Relaxed surfaces of TeMnBi2Se2O14 (P-31c)

Miller indices refer to the conventional cell with roughly a = 5.1 Å, c = 25.0 Å. A slab's termination, or an adsorbate's site, needn't be the most stable one. Unless it was free, the lattice is the bulk crystal's, which may come from another functional.

A (0001) slab (8 Bi, 4 Mn, 56 O, 8 Se and 4 Te atoms), relaxed in r2SCAN+rVV10:
80
Lattice="5.0647 0 0 0 8.7721 0 0 0 39.7475" pbc="T T F"
O 5.063 2.929 7.19
O 2.531 7.315 7.19
Se 5.062 2.925 8.77
Se 2.53 7.311 8.77
O 0.738 1.584 9.462
O 3.531 2.953 9.463
O 0.788 4.235 9.468
O 3.27 5.97 9.462
O 0.998 7.339 9.463
O 3.32 8.621 9.468
Bi 2.529 1.464 10.753
Bi 5.061 5.85 10.753
O 0.615 1.486 12.486
O 3.503 3.112 12.486
O 0.934 4.184 12.487
O 3.148 5.872 12.486
O 0.971 7.498 12.486
O 3.467 8.57 12.487
Te 5.061 0.003 13.555
Mn 5.061 2.927 13.553
Te 2.529 4.389 13.555
Mn 2.529 7.313 13.553
O 4.433 1.486 14.619
O 1.56 3.103 14.619
O 4.128 4.192 14.618
O 1.901 5.872 14.619
O 4.092 7.489 14.619
O 1.595 8.578 14.618
Bi 2.53 1.463 16.36
Bi 5.062 5.85 16.36
O 4.379 1.561 17.592
O 1.521 3.014 17.594
O 4.224 4.199 17.593
O 1.847 5.947 17.592
O 4.054 7.4 17.594
O 1.692 8.585 17.593
Se 5.062 2.924 18.288
Se 2.53 7.31 18.288
O 2.531 1.463 19.874
O 5.061 2.923 19.874
O 5.063 5.849 19.874
O 2.529 7.309 19.874
Se 2.53 1.462 21.459
Se 5.062 5.848 21.459
O 3.368 0.187 22.154
O 1.006 1.372 22.153
O 3.213 2.825 22.156
O 0.835 4.573 22.154
O 3.538 5.758 22.153
O 0.681 7.211 22.156
Bi 5.062 2.923 23.387
Bi 2.53 7.309 23.387
O 3.464 0.194 25.129
O 0.967 1.283 25.129
O 3.159 2.9 25.129
O 0.932 4.58 25.129
O 3.5 5.669 25.129
O 0.627 7.286 25.129
Mn 2.531 1.459 26.194
Te 2.531 4.383 26.193
Mn 5.063 5.846 26.194
Te 5.063 8.769 26.193
O 1.593 0.202 27.261
O 4.089 1.275 27.262
O 1.912 2.9 27.262
O 4.125 4.588 27.261
O 1.557 5.661 27.262
O 4.444 7.286 27.262
Bi 5.063 2.922 28.995
Bi 2.531 7.308 28.995
O 1.739 0.151 30.279
O 4.061 1.433 30.284
O 1.789 2.802 30.285
O 4.272 4.537 30.279
O 1.529 5.819 30.284
O 4.322 7.188 30.285
Se 2.53 1.461 30.978
Se 5.062 5.847 30.978
O 2.529 1.457 32.557
O 5.061 5.843 32.557

A (0001) slab (16 Bi, 8 Mn, 112 O, 16 Se and 8 Te atoms), relaxed in r2SCAN+rVV10 with the first 84 atoms held:
160
Lattice="5.0647 0 0 0 8.7721 0 0 0 65.0415" pbc="T T F"
O 2.53 1.462 19.877
O 5.062 2.924 19.87
O 5.062 5.848 19.877
O 2.53 7.31 19.87
Se 2.53 1.462 21.462
Se 5.062 5.848 21.462
O 3.367 0.186 22.158
O 1.006 1.375 22.157
O 3.216 2.825 22.157
O 0.834 4.573 22.158
O 3.539 5.761 22.157
O 0.684 7.211 22.157
Bi 5.062 2.924 23.392
Bi 2.53 7.31 23.392
O 3.464 0.198 25.133
O 0.967 1.283 25.132
O 3.155 2.903 25.132
O 0.931 4.584 25.133
O 3.499 5.669 25.132
O 0.623 7.289 25.132
Te 5.062 0 26.197
Mn 2.529 1.462 26.197
Te 2.529 4.386 26.197
Mn 5.062 5.848 26.197
O 1.595 0.198 27.262
O 4.091 1.283 27.263
O 1.903 2.903 27.262
O 4.127 4.584 27.262
O 1.559 5.669 27.263
O 4.436 7.289 27.262
Bi 5.061 2.924 29.002
Bi 2.529 7.31 29.002
O 1.692 0.186 30.237
O 4.052 1.375 30.237
O 1.842 2.825 30.237
O 4.224 4.573 30.237
O 1.52 5.761 30.237
O 4.375 7.211 30.237
Se 2.529 1.462 30.932
Se 5.061 5.848 30.932
O 2.529 1.462 32.517
O 5.061 2.924 32.524
O 5.061 5.848 32.517
O 2.529 7.31 32.524
Se 5.061 2.924 34.109
Se 2.528 7.31 34.109
O 0.683 1.561 34.804
O 3.537 3.011 34.804
O 0.833 4.2 34.805
O 3.215 5.947 34.804
O 1.005 7.397 34.804
O 3.365 8.586 34.805
Bi 2.528 1.462 36.039
Bi 5.061 5.848 36.039
O 0.622 1.483 37.779
O 3.498 3.103 37.779
O 0.93 4.188 37.78
O 3.154 5.869 37.779
O 0.966 7.489 37.779
O 3.462 8.574 37.78
Te 5.06 0 38.844
Mn 5.06 2.924 38.844
Te 2.528 4.386 38.844
Mn 2.528 7.31 38.844
O 4.434 1.483 39.909
O 1.558 3.103 39.91
O 4.126 4.188 39.909
O 1.902 5.869 39.909
O 4.09 7.489 39.91
O 1.593 8.574 39.909
Bi 2.528 1.462 41.649
Bi 5.06 5.848 41.649
O 4.373 1.561 42.884
O 1.518 3.011 42.884
O 4.223 4.2 42.884
O 1.841 5.947 42.884
O 4.051 7.397 42.884
O 1.691 8.586 42.884
Se 5.06 2.924 43.579
Se 2.527 7.31 43.579
O 2.527 1.462 45.171
O 5.06 2.924 45.164
O 5.06 5.848 45.171
O 2.527 7.31 45.164
O 5.058 2.934 7.186
O 2.526 7.32 7.186
Se 5.059 2.932 8.766
Se 2.526 7.318 8.766
O 0.736 1.591 9.458
O 3.527 2.96 9.46
O 0.784 4.243 9.461
O 3.268 5.977 9.458
O 0.995 7.346 9.46
O 3.316 8.629 9.461
Bi 2.526 1.47 10.749
Bi 5.058 5.856 10.749
O 0.611 1.491 12.481
O 3.501 3.118 12.481
O 0.933 4.188 12.481
O 3.144 5.877 12.481
O 0.969 7.504 12.481
O 3.465 8.574 12.481
Mn 5.059 2.932 13.548
Mn 2.526 7.318 13.548
Te 5.059 0.008 13.55
Te 2.526 4.394 13.55
O 4.43 1.491 14.613
O 1.558 3.108 14.614
O 4.125 4.198 14.613
O 1.897 5.877 14.613
O 4.09 7.494 14.614
O 1.593 8.584 14.613
Bi 2.529 1.468 16.357
Bi 5.061 5.854 16.357
O 4.378 1.566 17.587
O 1.523 3.017 17.593
O 4.226 4.205 17.591
O 1.846 5.952 17.587
O 4.055 7.403 17.593
O 1.694 8.591 17.591
Se 5.063 2.928 18.285
Se 2.531 7.314 18.285
Se 2.526 1.458 46.756
Se 5.059 5.844 46.756
O 1.002 1.369 47.449
O 3.534 5.755 47.449
O 3.363 0.181 47.45
O 3.211 2.82 47.454
O 0.831 4.567 47.45
O 0.679 7.206 47.454
Bi 5.061 2.918 48.685
Bi 2.528 7.304 48.685
O 3.464 0.188 50.428
O 0.967 1.278 50.427
O 3.16 2.895 50.428
O 0.932 4.574 50.428
O 3.499 5.664 50.427
O 0.627 7.281 50.428
Mn 2.531 1.454 51.493
Te 2.531 4.378 51.491
Mn 5.063 5.84 51.493
Te 5.063 8.764 51.491
O 1.592 0.198 52.56
O 4.089 1.268 52.561
O 1.913 2.895 52.561
O 4.124 4.584 52.56
O 1.556 5.654 52.561
O 4.446 7.281 52.561
Bi 5.064 2.916 54.293
Bi 2.531 7.302 54.293
O 1.741 0.143 55.58
O 4.062 1.426 55.581
O 1.789 2.795 55.583
O 4.273 4.529 55.58
O 1.53 5.812 55.581
O 4.321 7.181 55.583
Se 2.531 1.454 56.276
Se 5.063 5.84 56.276
O 2.531 1.452 57.855
O 5.064 5.838 57.855
